Relaxed structures from a DFT study of atomic Al adsorbed on Al-terminated Al3Ta(110)

They can include metastable forms and reference structures, such as a clean host or a free molecule. Learned potentials proposed many of the starting structures, and made any amorphous part.

A slab (Al67Ta18), relaxed in rev-vdW-DF2 with the first 48 atoms held:
85
Lattice="10.8783 0 0 -2.7196 12.8247 0 0 0 22.5" pbc="T T F"
Al 1.36 2.138 6
Al 4.079 2.138 6
Al 6.799 2.138 6
Al 9.518 2.138 6
Al -1.36 6.412 6
Al 1.36 6.412 6
Al 4.079 6.412 6
Al 6.799 6.412 6
Al -1.36 10.687 6
Al 1.36 10.687 6
Al 4.079 10.687 6
Al 6.799 10.687 6
Al 0 0 7.36
Ta 2.72 0 7.36
Al 5.439 0 7.36
Ta 8.159 0 7.36
Ta 0 4.275 7.36
Al 2.72 4.275 7.36
Ta 5.439 4.275 7.36
Al 8.159 4.275 7.36
Al 0 8.55 7.36
Ta 2.72 8.55 7.36
Al 5.439 8.55 7.36
Ta 8.159 8.55 7.36
Al 1.36 2.138 8.72
Al 4.079 2.138 8.72
Al 6.799 2.138 8.72
Al 9.518 2.138 8.72
Al -1.36 6.412 8.72
Al 1.36 6.412 8.72
Al 4.079 6.412 8.72
Al 6.799 6.412 8.72
Al -1.36 10.687 8.72
Al 1.36 10.687 8.72
Al 4.079 10.687 8.72
Al 6.799 10.687 8.72
Ta 0 0 10.079
Al 2.72 0 10.079
Ta 5.439 0 10.079
Al 8.159 0 10.079
Al 0 4.275 10.079
Ta 2.72 4.275 10.079
Al 5.439 4.275 10.079
Ta 8.159 4.275 10.079
Ta 0 8.55 10.079
Al 2.72 8.55 10.079
Ta 5.439 8.55 10.079
Al 8.159 8.55 10.079
Al 1.362 2.14 11.416
Al 4.078 2.141 11.417
Al 6.794 2.133 11.42
Al 9.524 2.133 11.421
Al -1.354 6.416 11.42
Al 1.362 6.409 11.417
Al 4.078 6.409 11.416
Al 6.794 6.417 11.421
Al -1.361 10.686 11.415
Al 1.36 10.687 11.412
Al 4.081 10.689 11.415
Al 6.799 10.687 11.418
Ta 8.159 0.01 12.791
Ta 0.001 4.274 12.792
Ta 5.44 4.275 12.792
Al 8.16 4.275 12.755
Ta 8.161 8.54 12.79
Ta 2.72 8.555 12.792
Ta 0.002 12.82 12.792
Al 2.721 4.274 13.027
Al 0.004 8.553 13.007
Al 5.438 8.559 13.006
Al -2.716 12.815 13.006
Al 2.719 12.82 13.007
Al 1.37 2.135 14.058
Al 4.071 2.137 14.058
Al 6.814 2.138 14.102
Al 9.508 2.136 14.1
Al 1.372 6.413 14.058
Al 4.072 6.414 14.058
Al 6.814 6.413 14.101
Al 9.507 6.412 14.102
Al -1.367 10.681 14.058
Al 1.361 10.687 14.052
Al 4.09 10.693 14.058
Al 6.801 10.687 14.064
Al 8.162 4.271 15.422

A slab (Al67Ta18), relaxed in rev-vdW-DF2 with the first 48 atoms held:
85
Lattice="10.8783 0 0 -2.7196 12.8247 0 0 0 22.5" pbc="T T F"
Al 1.36 2.138 6
Al 4.079 2.138 6
Al 6.799 2.138 6
Al 9.518 2.138 6
Al -1.36 6.412 6
Al 1.36 6.412 6
Al 4.079 6.412 6
Al 6.799 6.412 6
Al -1.36 10.687 6
Al 1.36 10.687 6
Al 4.079 10.687 6
Al 6.799 10.687 6
Al 0 0 7.36
Ta 2.72 0 7.36
Al 5.439 0 7.36
Ta 8.159 0 7.36
Ta 0 4.275 7.36
Al 2.72 4.275 7.36
Ta 5.439 4.275 7.36
Al 8.159 4.275 7.36
Al 0 8.55 7.36
Ta 2.72 8.55 7.36
Al 5.439 8.55 7.36
Ta 8.159 8.55 7.36
Al 1.36 2.138 8.72
Al 4.079 2.138 8.72
Al 6.799 2.138 8.72
Al 9.518 2.138 8.72
Al -1.36 6.412 8.72
Al 1.36 6.412 8.72
Al 4.079 6.412 8.72
Al 6.799 6.412 8.72
Al -1.36 10.687 8.72
Al 1.36 10.687 8.72
Al 4.079 10.687 8.72
Al 6.799 10.687 8.72
Ta 0 0 10.079
Al 2.72 0 10.079
Ta 5.439 0 10.079
Al 8.159 0 10.079
Al 0 4.275 10.079
Ta 2.72 4.275 10.079
Al 5.439 4.275 10.079
Ta 8.159 4.275 10.079
Ta 0 8.55 10.079
Al 2.72 8.55 10.079
Ta 5.439 8.55 10.079
Al 8.159 8.55 10.079
Al 1.36 2.137 11.418
Al 4.078 2.136 11.415
Al 6.799 2.138 11.412
Al 9.52 2.139 11.415
Al 1.365 6.408 11.42
Al 4.082 6.416 11.416
Al 6.797 6.416 11.417
Al 9.514 6.408 11.42
Al -1.364 10.692 11.421
Al 1.365 10.691 11.419
Al 4.081 10.684 11.416
Al 6.797 10.684 11.416
Ta 8.158 0.004 12.792
Ta -0.001 4.284 12.79
Ta 5.44 4.27 12.793
Al 0 8.55 12.755
Ta 2.719 8.549 12.793
Ta 8.16 8.55 12.793
Ta 0.001 12.816 12.79
Al -0.002 0.01 13.006
Al 5.442 0.004 13.006
Al 2.722 4.265 13.006
Al 8.157 4.271 13.007
Al 5.439 8.55 13.027
Al 1.36 2.137 14.065
Al 4.07 2.132 14.058
Al 6.799 2.137 14.052
Al 9.528 2.143 14.058
Al -1.346 6.413 14.102
Al 1.347 6.411 14.1
Al 4.089 6.41 14.058
Al 6.79 6.412 14.058
Al -1.346 10.688 14.101
Al 1.347 10.687 14.102
Al 4.09 10.688 14.058
Al 6.791 10.689 14.058
Al 0.006 8.551 15.421
